Relaxed structures: Sc3Ti on amorphous HfO2

The learned potential PET-MAD made the oxide and the electrode by melting and quenching. DFT then relaxed the atoms toward forces of 0.1 eV/Å.

A periodic stack of oxide and electrode (Hf42O84Sc39Ti13), relaxed in r2SCAN:
178
Lattice="10.5 0 0 0 10.5 0 0 0 24.7446" pbc="T T T"
O 0.479 2.337 0.133
O 4.243 6.06 0.073
O 6.684 0.497 0.16
O 3.259 3.516 0.165
Hf 2.657 7.316 0.156
Hf 2.58 1.56 0.389
Hf 6.319 2.509 0.739
O 8.32 3.078 0.714
O 10.118 5.088 0.886
Hf 5.99 6.319 1.077
O 6.585 8.399 1.084
Hf 5.157 9.932 1.125
O 2.054 5.605 1.432
O 9.183 7.992 1.459
O 4.534 1.449 1.602
O 1.199 8.124 1.565
O 3.789 8.41 1.583
O 1.797 0.173 1.699
Hf 10.303 9.787 1.84
Hf 10.096 3.199 1.883
O 7.7 5.568 1.945
O 5.336 4.232 2.087
O 1.722 2.82 2.15
Hf 3.264 4.217 2.386
Hf 0.094 6.489 2.468
O 10.139 1.306 2.703
O 6.822 2.03 2.772
O 8.509 9.952 2.913
Hf 7.603 8.159 2.997
O 5.705 9.974 3.021
O 5.759 7.002 3.09
Hf 2.573 8.682 3.193
Hf 6.959 4.242 3.433
O 0.271 4.643 3.357
Hf 1.729 1.254 3.557
O 8.782 3.282 3.668
Hf 5.132 1.276 3.831
O 3.417 2.566 3.836
O 0.793 9.687 3.783
O 1.479 7.106 3.894
Hf 8.422 1.209 4.03
O 9.3 7.249 3.982
O 3.302 10.488 4.011
O 3.339 5.187 4.077
O 5.748 3.225 4.783
O 7.005 5.606 4.824
O 3.62 7.98 4.887
O 7.204 8.252 5.001
O 6.715 0.759 5.167
O 0.83 1.877 5.182
Hf 10.332 3.693 5.211
Hf 5.489 7.049 5.234
O 9.149 10.416 5.519
Hf 0.013 8.905 5.645
Hf 3.841 3.614 5.664
Hf 2.313 6.357 5.665
O 1.8 4.382 6.028
Hf 8.453 6.607 5.987
O 4.254 1.462 6.066
Hf 3.738 9.961 6.141
O 9.045 4.714 6.233
O 4.329 5.617 6.266
O 0.333 6.949 6.256
O 1.72 9.698 6.255
Sc 6.653 2.39 6.589
O 5.37 8.842 6.588
Hf 7.273 9.78 6.636
Sc 10.21 1.24 6.896
O 6.639 6.577 7.113
O 8.769 8.368 7.143
Sc 1.723 3.959 8.098
Sc 5.289 5.08 8.097
Sc 9.094 4.116 8.18
Sc 4.136 1.78 8.313
Sc 0.109 6.899 8.342
Sc 1.808 9.7 8.415
Sc 4.885 8.502 8.663
Ti 7.612 6.837 8.857
Sc 9.17 9.451 9.093
Sc 7.063 1.14 9.322
Ti 2.728 6.668 9.648
Sc 0.388 1.732 10.077
Sc 7.474 4.127 10.617
Sc 3.458 4.037 10.823
Sc 0.503 5.017 10.794
Ti 5.651 6.341 10.933
Sc 6.755 9.019 11.032
Ti 8.856 6.939 11.093
Sc 3.829 10.168 11.102
Sc 0.877 8.911 11.278
Sc 5.548 2.288 12.128
Sc 8.499 0.662 12.238
Ti 3.426 7.272 12.259
Sc 2.108 1.676 12.787
Sc 9.901 3.341 12.866
Ti 0.688 6.987 13.34
Ti 4.779 5.09 13.387
Sc 7.719 5.483 13.415
Ti 8.743 8.31 13.383
Ti 2.065 4.657 13.504
Ti 5.835 7.547 13.651
Ti 2.643 9.364 13.72
Ti 0.188 9.984 13.938
Sc 5.546 10.279 14.002
Sc 7.381 2.674 14.634
Sc 4.214 2.408 14.898
Sc 3.124 6.944 15.214
Sc 8.255 10.461 15.409
Sc 0.289 2.067 15.474
Sc 9.99 5.237 15.571
Sc 7.841 7.631 16.007
Sc 5.941 4.909 16.168
Sc 2.243 0.069 16.324
Sc 0.321 8.077 16.279
Sc 2.248 4.215 16.51
Sc 5.106 8.845 16.768
O 9.58 6.644 17.398
Sc 6.198 1.372 17.478
Sc 8.638 3.152 17.669
O 6.658 7.721 17.848
Ti 9.797 0.028 17.885
O 6.773 4.481 18
O 2.736 0.322 18.392
O 5.346 10.093 18.401
Hf 1.406 1.965 18.573
O 2.008 4.085 18.616
Hf 7.821 6.176 18.611
Hf 0.546 5.638 18.731
O 9.879 1.904 18.845
O 5.073 2.297 18.944
Sc 1.976 8.911 18.869
O 9.227 4.744 19.269
Hf 7.066 9.258 19.257
O 0.705 7.473 19.735
Hf 4.214 0.721 19.825
O 8.977 9.978 19.836
Hf 6.271 3.714 19.892
O 8.329 7.598 20.123
O 3.36 6.045 20.175
Hf 8.429 1.425 20.307
O 2.675 2.098 20.267
O 6.729 5.659 20.265
O 6.559 0.432 20.598
Hf 2.762 4.16 20.626
O 5.815 8.182 20.638
O 3.128 9.216 20.597
O 0.813 4.836 20.736
Hf 10.046 8.668 20.877
O 7.662 3.13 21.205
O 4.744 3.782 21.292
Hf 4.096 7.427 21.295
O 10.125 2.188 21.449
Hf 9.545 4.142 21.363
O 4.376 0.543 21.862
Hf 7.145 7.021 21.89
O 0.612 9.915 22.185
O 8.317 5.426 22.359
O 5.294 6.219 22.451
Hf 2.739 10.092 22.53
O 8.313 0.766 22.565
O 8.903 8.188 22.575
Hf 6.284 0.573 22.72
O 2.678 4.46 22.663
O 3.172 8.148 23.058
O 6.467 9.092 23.136
Hf 10.299 1.113 23.186
O 1.906 1.309 23.233
O 10.112 4.111 23.313
Hf 4.671 4.329 23.269
O 5.526 2.382 23.578
O 1.229 6.467 23.843
Hf 1.358 4.584 24.24
O 7.487 6.789 24.271
Hf 8.112 8.824 24.326
Hf 8.447 4.957 24.388
O 3.667 10.407 24.408
O 6.383 4.508 24.539
O 9.684 10.218 24.71

A periodic stack of oxide and electrode (Hf42O84Sc39Ti13), relaxed in r2SCAN:
178
Lattice="10.5 0 0 0 10.5 0 0 0 25.0419" pbc="T T T"
O 6.34 5.355 0.317
O 3.014 7.393 0.368
Hf 1.014 0.854 0.458
Hf 4.325 5.637 0.459
O 7.322 9.021 0.513
O 9.147 0.553 0.624
Hf 7.503 3.728 0.654
O 9.35 7.338 0.839
Hf 3.777 2.412 1.025
Hf 7.35 7.008 0.983
O 0.5 9.225 1.048
O 5.231 0.763 1.199
Hf 0.922 7.103 1.204
O 1.735 2.85 1.301
Hf 4.046 9.057 1.609
O 2.601 10.47 1.571
O 0.932 5.187 1.766
O 5.465 7.289 1.938
O 4.057 4.334 1.994
O 9.336 3.203 2.153
O 7.081 2.436 2.259
O 0.505 1.138 2.533
O 7.429 5.309 2.505
Hf 8.934 1.07 2.592
O 2.619 8.053 2.753
Hf 0.679 3.468 3.022
O 7.355 10.376 3.007
O 3.926 2.081 3.095
Hf 1.096 9.691 3.176
Hf 5.782 1.142 3.251
O 0.443 7.495 3.408
O 4.699 9.788 3.36
O 8.025 7.72 3.543
Hf 7.995 3.853 3.898
O 9.705 10.013 3.913
Hf 6.313 6.67 3.958
Hf 4.085 3.908 4.06
O 2.123 4.597 4.152
O 9.901 4.755 4.154
O 4.419 5.907 4.219
Hf 2.345 6.675 4.287
O 8.608 1.975 4.441
O 5.977 3.15 4.547
O 2.308 10.21 4.683
Hf 9.489 6.737 4.756
Hf 7.818 9.532 4.862
O 0.722 2.531 4.983
O 6.074 0.454 5.193
O 7.535 5.515 5.185
O 6.088 8.268 5.202
Hf 4.334 9.411 5.317
O 0.947 6.505 5.749
O 3.224 7.783 5.702
O 3.622 2.94 5.901
Hf 2.189 1.38 6.004
O 8.973 8.185 5.993
Sc 0.547 4.445 6.099
Hf 9.52 1.847 6.277
Hf 5.529 2.051 6.497
O 8.382 0.088 6.615
O 4.045 0.424 6.594
O 0.528 0.484 6.839
O 7.477 2.507 7.007
Sc 7.927 4.514 7.214
Sc 9.868 9.325 7.449
Sc 2.289 7.118 7.492
Sc 3.046 3.484 8.133
Sc 7.67 0.975 8.6
Sc 4.203 0.27 8.7
Sc 6.856 8.109 8.69
Sc 1.257 0.951 8.827
Ti 9.84 6.61 8.96
Sc 0.084 3.826 9.228
Sc 5.052 5.722 9.247
Sc 5.396 2.742 9.84
Ti 1.147 8.357 9.751
Ti 4.036 8.297 10.116
Ti 8.967 8.935 10.328
Sc 2.269 5.742 10.523
Sc 7.971 4.868 10.612
Sc 9.849 1.376 10.87
Ti 6.436 9.893 10.863
Ti 2.361 2.631 11.121
Sc 6.596 7.272 11.757
Sc 4.249 0.48 12.044
Sc 10.107 6.86 11.976
Sc 1.438 9.679 12.021
Sc 7.302 2.067 12.069
Sc 4.829 4.561 12.46
Sc 0.633 4.092 12.73
Sc 3.619 7.725 12.946
Sc 8.762 9.948 13.202
Ti 0.702 1.38 13.544
Ti 2.991 2.589 14.039
Sc 8.182 4.454 13.976
Ti 8.216 7.36 14.176
Sc 5.982 9.45 14.533
Ti 2.921 10.04 14.5
Sc 5.808 2.269 14.615
Sc 0.616 8.168 14.817
Sc 2.48 5.627 15.046
Ti 8.939 1.804 15.188
Sc 5.935 6.173 15.59
Sc 0.775 3.371 15.873
Ti 8.617 9.143 15.998
Sc 0.655 0.256 16.245
Sc 9.615 6.128 16.553
Sc 4.206 0.586 16.789
Ti 7.133 0.899 16.8
Sc 4.095 3.658 16.927
Sc 3.519 8.053 17.027
Sc 7.355 3.722 17.307
Sc 6.451 9.041 18.157
Sc 9.623 1.879 18.329
O 3.751 1.98 18.313
Hf 1.867 5.596 18.258
O 0.525 0.259 18.35
O 10.41 6.553 18.458
O 7.616 1.471 18.61
Hf 0.886 8.6 18.603
O 3.601 4.66 18.65
O 4.942 7.746 18.858
O 0.94 2.804 18.986
Hf 5.273 5.685 18.966
O 6.189 3.679 19.133
O 8.223 8.764 19.225
Hf 2.137 1.186 19.338
Hf 5.602 1.559 19.346
O 9.109 3.785 19.316
Hf 8.858 6.89 19.814
Hf 3.997 9.176 20.066
O 6.09 10.084 20.105
O 7.011 5.871 20.214
O 1.936 9.647 20.23
O 1.733 5.105 20.401
O 10.447 8.092 20.45
O 3.894 0.776 20.59
Hf 7.656 3.871 20.684
Hf 0.344 3.681 20.808
O 4.555 5.729 20.986
Hf 7.823 9.667 21.04
O 6.601 2.181 21.234
O 1.538 1.881 21.288
O 9.618 0.088 21.398
O 9.362 5.477 21.398
O 7.753 7.801 21.556
O 9.195 2.838 21.816
O 4.922 8.328 21.846
Hf 0.661 9.257 21.943
Hf 2.853 5.255 22.135
Hf 6.148 6.562 22.098
O 3.904 3.262 22.321
O 2.207 7.169 22.36
Hf 3.111 1.334 22.482
O 6.787 4.589 22.494
O 1.071 4.252 22.705
O 2.561 9.823 22.772
Hf 5.76 2.901 22.986
O 5.102 0.939 23.198
Hf 9.219 1.427 23.203
O 9.993 8.113 23.196
Hf 9.35 6.155 23.347
O 7.863 10.226 23.253
Hf 3.59 8.173 23.381
O 4.604 6.31 23.517
O 0.181 10.464 23.731
O 7.569 6.919 23.904
O 7.468 2.173 24.219
O 0.043 2.379 24.408
O 2.71 1.544 24.468
O 2.905 4.589 24.54
O 0.62 6.193 24.453
Hf 6.275 0.069 24.603
O 9.047 4.609 24.709
O 4.816 9.17 24.725
Hf 0.921 4.185 24.804
Hf 9.255 9.155 24.817
O 5.29 3.225 24.985

A periodic stack of oxide and electrode (Hf42O84Sc39Ti13), relaxed in r2SCAN:
178
Lattice="10.5 0 0 0 10.5 0 0 0 24.5338" pbc="T T T"
Hf 8.401 5.089 0.096
Hf 0.846 7.257 0.117
Hf 0.565 2.068 0.32
Hf 3.219 9.574 0.415
Hf 5.513 7.041 0.599
Hf 8.302 9.875 0.586
O 1.894 0.659 0.936
O 4.785 3.365 0.917
O 9.838 8.48 0.967
O 7.093 1.22 1.097
O 4.447 0.506 1.412
O 3.978 5.772 1.369
O 2.057 3.266 1.508
O 1.923 8.398 1.491
O 6.802 8.848 1.477
O 1.408 5.963 1.603
O 9.466 5.283 1.736
O 6.813 5.739 1.696
O 10.011 2.654 1.922
O 4.33 8.317 1.99
O 9.07 0.025 2.345
Hf 5.273 4.371 2.611
Hf 0.713 4.341 2.67
Hf 2.74 1.371 2.837
Hf 8.242 1.865 2.786
Hf 2.87 6.967 2.879
Hf 10.346 8.987 3.046
Hf 5.639 9.756 2.997
O 7.131 3.645 3.154
Hf 8.261 5.617 3.411
O 1.198 0.05 3.456
O 4.367 2.784 3.519
O 8.95 7.5 3.645
O 4.586 5.904 3.663
O 6.767 0.872 3.906
O 1.113 7.664 3.904
O 3.938 0.115 3.963
O 1.608 2.519 4.125
O 9.757 4.437 4.123
O 2.015 5.225 4.084
O 9.292 1.802 4.533
O 5.784 8.618 4.556
O 3.373 7.746 4.837
O 7.035 6.252 4.899
O 9.502 9.753 4.94
Hf 5.523 2.336 5.216
Hf 0.498 0.798 5.26
Hf 5.105 6.604 5.529
Hf 2.228 3.842 5.697
O 5.41 4.37 5.71
Hf 8.424 7.838 5.689
Hf 1.618 6.841 5.766
Hf 3.92 9.475 5.826
O 7.455 2.758 5.92
Hf 7.982 0.598 5.95
Hf 9.561 3.486 5.957
O 5.689 0.536 6.238
O 2.09 10.453 6.2
O 3.721 2.53 6.262
O 3.264 5.67 6.543
O 10.356 7.689 6.485
O 0.827 2.429 6.622
O 0.697 5.009 6.588
Sc 7.215 4.862 6.702
O 7.704 9.265 7.027
O 5.103 8.176 7.055
Sc 4.457 4.197 7.639
Sc 2.616 1.444 7.657
Ti 9.724 6.097 7.659
Sc 1.138 9.047 7.77
Sc 5.804 10.077 8.079
Sc 3.631 7.42 8.416
Sc 9.942 1.914 8.476
Sc 6.724 7.215 8.47
Sc 1.589 4.875 8.781
Sc 8.703 9.609 8.978
Sc 6.388 2.212 9.639
Sc 8.062 4.6 9.724
Sc 3.541 10.025 10.133
Sc 3.138 2.662 10.423
Sc 4.872 5.224 10.419
Ti 1.569 7.636 10.403
Sc 9.405 6.989 10.718
Sc 0.752 0.117 10.796
Sc 6.458 8.961 11.055
Ti 8.59 1.177 11.244
Sc 10.451 3.59 11.242
Ti 3.929 7.662 11.904
Sc 5.571 1.179 12.228
Sc 2.169 5.376 12.32
Ti 9.035 9.337 12.385
Ti 7.869 3.335 12.524
Sc 6.769 6.331 12.639
Sc 2.095 2.51 13.119
Sc 1.111 8.188 13.293
Sc 3.12 10.334 13.272
Sc 4.894 4.04 13.377
Ti 10.459 0.769 13.479
Sc 9.654 5.781 13.643
Ti 5.504 8.82 13.978
Sc 7.804 0.795 14.331
Ti 7.979 8.103 14.624
Ti 3.401 6.551 14.739
Ti 10.085 3.321 14.839
Ti 7.344 4.01 14.867
Sc 4.985 1.344 15.415
Ti 5.886 6.425 15.618
Sc 2.967 3.736 15.803
Sc 10.135 9.192 15.938
Sc 1.361 1.218 16.182
Sc 3.346 9.147 16.24
Sc 0.901 6.38 16.291
Sc 8.481 5.892 16.694
Sc 6.759 9.62 16.928
Sc 8.558 2.225 17.293
Sc 5.625 3.845 17.354
O 0.135 8.03 17.649
O 4.872 10.33 17.559
O 5.636 5.926 17.791
Hf 3.524 6.207 17.8
O 3.472 3.972 17.947
Hf 3.605 1.537 18.195
O 3.116 8.254 18.178
Sc 1.327 3.671 18.32
O 1.429 5.805 18.377
O 7.592 0.699 18.475
Hf 1.408 9.694 18.53
O 1.452 1.531 18.675
O 7.24 3.406 18.657
O 6.813 8.559 18.739
O 8.59 5.962 18.823
O 9.833 3.028 18.975
Hf 4.723 9.096 19.299
O 10.081 10.348 19.3
Hf 10.492 6.932 19.388
Hf 6.332 6.558 19.586
Hf 6.237 1.858 19.693
O 3.047 10.347 19.707
Hf 8.161 9.792 19.876
Hf 8.537 4.241 20.058
Hf 0.081 1.562 20.317
O 1.301 8.201 20.303
O 4.324 2.097 20.36
O 6.129 10.422 20.507
O 5.179 5.324 20.63
O 9.153 8.1 20.61
O 10.331 5.428 20.795
O 1.646 3.261 20.892
O 8.72 0.779 21.205
O 7.019 3.084 21.225
O 6.579 7.969 21.305
O 7.681 5.586 21.427
O 4.164 8.799 21.358
O 9.621 3.058 21.542
Hf 2.287 9.348 21.537
O 1.429 0.714 21.706
Hf 3.068 2.075 21.864
Hf 0.605 4.382 22.326
Hf 5.921 4.75 22.345
Hf 8.292 7.357 22.28
Hf 5.801 9.524 22.4
Hf 8.278 2.083 22.788
O 4.429 3.256 22.956
O 6.587 0.892 23.072
O 3.913 0.53 23.246
O 7.766 9.033 23.296
O 1.874 2.978 23.467
O 1.771 5.639 23.489
O 1.903 8.658 23.467
O 4.653 5.751 23.595
O 9.679 6.423 23.571
O 7.038 6.38 23.746
O 7.182 3.589 23.825
O 9.855 3.711 23.909
O 4.865 8.637 24.004
O 9.475 0.968 24.081
Hf 3.271 4.461 24.401
Hf 5.38 1.689 24.522
